Relaxed structures: Pnma SrCaSi(001) on F-43m BAs(110)

2 cells of SrCaSi(001) on 5 of BAs(110), with [010] along [001]; the film is strained by +4.8% and −2.7% in the plane and −0.2% along its normal. The learned potential PET-MAD placed the film on the substrate, for up to three pairs of terminations. DFT then relaxed up to 6 Å on each side of the interface, with the rest of the substrate held and the rest of the film rigid, and the same atoms of each slab alone.

The interface (70 As, 70 B, 20 Ca, 20 Si and 20 Sr atoms), relaxed in r2SCAN+rVV10:
200
Lattice="0 4.7805 0 -16.9015 0 0 0 0 60.48" pbc="T T F"
As -13.525 1.116 7.665
As -10.144 1.116 7.665
As -6.764 1.116 7.665
As -3.384 1.116 7.665
As -0.004 1.116 7.665
B -15.214 2.119 8.192
B -11.834 2.119 8.192
B -8.454 2.119 8.192
B -5.073 2.119 8.192
B -1.693 2.119 8.192
As -15.211 3.611 9.506
As -11.831 3.611 9.506
As -8.451 3.611 9.506
As -5.071 3.611 9.506
As -1.69 3.611 9.506
B -13.522 4.776 9.491
B -10.142 4.776 9.491
B -6.762 4.776 9.491
B -3.381 4.776 9.491
B -0.001 4.776 9.491
As -16.899 1.188 11.192
As -13.519 1.188 11.192
As -10.138 1.188 11.192
As -6.758 1.188 11.192
As -3.378 1.188 11.192
B -15.209 2.383 11.209
B -11.828 2.383 11.209
B -8.448 2.383 11.209
B -5.068 2.383 11.209
B -1.688 2.383 11.209
B -13.521 0 12.885
B -10.141 0 12.885
B -6.761 0 12.885
B -3.38 0 12.885
B 0 0 12.885
As -15.211 3.585 12.885
As -11.831 3.585 12.885
As -8.451 3.585 12.885
As -5.07 3.585 12.885
As -1.69 3.585 12.885
As -13.521 1.195 14.575
As -10.141 1.195 14.575
As -6.761 1.195 14.575
As -3.38 1.195 14.575
As 0 1.195 14.575
B -15.211 2.39 14.575
B -11.831 2.39 14.575
B -8.451 2.39 14.575
B -5.07 2.39 14.575
B -1.69 2.39 14.575
B -13.521 0 16.265
B -10.141 0 16.265
B -6.761 0 16.265
B -3.38 0 16.265
B 0 0 16.265
As -15.211 3.585 16.265
As -11.831 3.585 16.265
As -8.451 3.585 16.265
As -5.07 3.585 16.265
As -1.69 3.585 16.265
As -13.521 1.195 17.955
As -10.141 1.195 17.955
As -6.761 1.195 17.955
As -3.38 1.195 17.955
As 0 1.195 17.955
B -15.211 2.39 17.955
B -11.831 2.39 17.955
B -8.451 2.39 17.955
B -5.07 2.39 17.955
B -1.69 2.39 17.955
B -13.521 0 19.645
B -10.141 0 19.645
B -6.761 0 19.645
B -3.38 0 19.645
B 0 0 19.645
As -15.211 3.585 19.645
As -11.831 3.585 19.645
As -8.451 3.585 19.645
As -5.07 3.585 19.645
As -1.69 3.585 19.645
As -13.521 1.195 21.335
As -10.141 1.195 21.335
As -6.761 1.195 21.335
As -3.38 1.195 21.335
As 0 1.195 21.335
B -15.211 2.39 21.335
B -11.831 2.39 21.335
B -8.451 2.39 21.335
B -5.07 2.39 21.335
B -1.69 2.39 21.335
B -13.521 0 23.026
B -10.141 0 23.026
B -6.761 0 23.026
B -3.38 0 23.026
B 0 0 23.026
As -15.211 3.585 23.026
As -11.831 3.585 23.026
As -8.451 3.585 23.026
As -5.07 3.585 23.026
As -1.69 3.585 23.026
As -13.521 1.195 24.716
As -10.141 1.195 24.716
As -6.761 1.195 24.716
As -3.38 1.195 24.716
As 0 1.195 24.716
B -15.211 2.39 24.716
B -11.831 2.39 24.716
B -8.451 2.39 24.716
B -5.07 2.39 24.716
B -1.69 2.39 24.716
B -0.005 0.005 26.4
As -15.218 3.6 26.403
As -11.828 3.58 26.442
As -8.454 3.581 26.4
As -5.058 3.578 26.421
As -1.69 3.58 26.411
B -13.517 4.772 26.374
B -10.145 4.767 26.387
B -6.756 4.76 26.376
B -3.373 4.777 26.438
B -8.456 2.346 28.037
As -13.53 1.21 28.061
As -10.137 1.171 28.105
As -6.76 1.178 28.066
As -0.01 1.205 28.111
B -5.052 2.317 28.075
B -15.221 2.393 28.058
B -11.824 2.352 28.145
B -1.682 2.377 28.075
As -3.349 1.175 28.19
B -13.557 4.582 29.455
B -6.761 4.614 29.532
B -10.1 4.561 29.552
As -5.068 3.602 29.741
B -0.026 4.707 29.661
As -8.395 3.488 29.79
As -1.672 3.485 29.814
As -15.264 3.584 29.842
As -11.859 3.657 29.935
B -3.35 4.674 29.85
Sr -6.218 1.544 31.642
Sr -14.455 1.259 31.674
Si -3.88 4.149 32.009
Ca -0.414 3.833 32.314
Si -12.253 3.602 32.394
Ca -9.15 3.759 32.501
Ca -2.803 1.591 33.521
Ca -11.311 1.28 33.853
Si -16.672 1.433 34.159
Si -8.255 1.375 34.198
Sr -5.696 3.913 34.726
Sr -14.232 3.726 34.782
Sr -1.453 3.865 36.018
Sr -9.867 3.762 36.11
Si -12.4 1.419 36.644
Si -3.949 1.419 36.644
Ca -15.579 1.429 37
Ca -7.129 1.429 37
Ca -13.099 3.808 38.305
Ca -4.648 3.808 38.305
Si -16.278 3.819 38.663
Si -7.828 3.819 38.663
Sr -10.312 1.417 39.262
Sr -1.862 1.417 39.262
Sr -14.536 1.412 40.584
Sr -6.085 1.412 40.584
Si -12.052 3.815 41.184
Si -3.601 3.815 41.184
Ca -8.873 3.809 41.541
Ca -0.423 3.809 41.541
Ca -11.356 1.428 42.849
Ca -2.905 1.428 42.849
Si -16.624 1.417 43.205
Si -8.174 1.417 43.205
Sr -14.145 3.818 43.805
Sr -5.694 3.818 43.805
Sr -9.918 3.821 45.126
Sr -1.467 3.821 45.126
Si -12.4 1.419 45.726
Si -3.949 1.419 45.726
Ca -15.579 1.429 46.082
Ca -7.129 1.429 46.082
Ca -13.099 3.808 47.388
Ca -4.648 3.808 47.388
Si -16.278 3.819 47.745
Si -7.828 3.819 47.745
Sr -10.279 1.423 48.352
Sr -1.829 1.423 48.352
Sr -14.489 1.421 49.667
Sr -6.039 1.421 49.667
Si -12.099 3.812 50.397
Si -3.648 3.812 50.397
Ca -8.949 3.811 50.588
Ca -0.498 3.811 50.588
Ca -11.125 1.42 52.024
Ca -2.674 1.42 52.024
Si -16.528 1.42 52.056
Si -8.077 1.42 52.056
Sr -14.691 3.812 52.836
Sr -6.24 3.812 52.836

The strained slab of Pnma SrCaSi(001) alone (20 Ca, 20 Si and 20 Sr atoms), relaxed in r2SCAN+rVV10:
60
Lattice="0 4.7805 0 -16.9015 0 0 0 0 34.56" pbc="T T F"
Sr -14.022 1.479 6.636
Sr -5.566 1.476 6.627
Si -12.196 3.866 7.423
Si -3.743 3.863 7.422
Ca -9.14 3.865 7.463
Ca -0.687 3.865 7.46
Ca -11.323 1.476 8.896
Ca -2.878 1.473 8.892
Si -16.621 1.477 9.079
Si -8.169 1.478 9.084
Sr -14.233 3.868 9.808
Sr -5.79 3.862 9.805
Sr -9.994 3.863 11.132
Sr -1.548 3.864 11.133
Si -12.444 1.469 11.74
Si -3.993 1.469 11.74
Ca -15.624 1.479 12.097
Ca -7.173 1.479 12.097
Ca -13.143 3.859 13.402
Ca -4.692 3.859 13.402
Si -16.323 3.87 13.759
Si -7.872 3.87 13.759
Sr -10.357 1.468 14.358
Sr -1.906 1.468 14.358
Sr -14.58 1.462 15.681
Sr -6.129 1.462 15.681
Si -12.096 3.866 16.28
Si -3.645 3.866 16.28
Ca -8.918 3.859 16.637
Ca -0.467 3.859 16.637
Ca -11.4 1.479 17.946
Ca -2.949 1.479 17.946
Si -16.669 1.468 18.301
Si -8.218 1.468 18.301
Sr -14.189 3.869 18.902
Sr -5.738 3.869 18.902
Sr -9.962 3.871 20.222
Sr -1.511 3.871 20.222
Si -12.444 1.469 20.823
Si -3.993 1.469 20.823
Ca -15.624 1.479 21.179
Ca -7.173 1.479 21.179
Ca -13.143 3.859 22.484
Ca -4.692 3.859 22.484
Si -16.323 3.87 22.842
Si -7.872 3.87 22.842
Sr -10.324 1.473 23.449
Sr -1.873 1.473 23.449
Sr -14.534 1.472 24.763
Sr -6.083 1.472 24.763
Si -12.143 3.863 25.494
Si -3.693 3.863 25.494
Ca -8.993 3.861 25.685
Ca -0.542 3.861 25.685
Ca -11.169 1.47 27.12
Ca -2.718 1.47 27.12
Si -16.572 1.471 27.153
Si -8.121 1.471 27.153
Sr -14.735 3.863 27.933
Sr -6.284 3.863 27.933
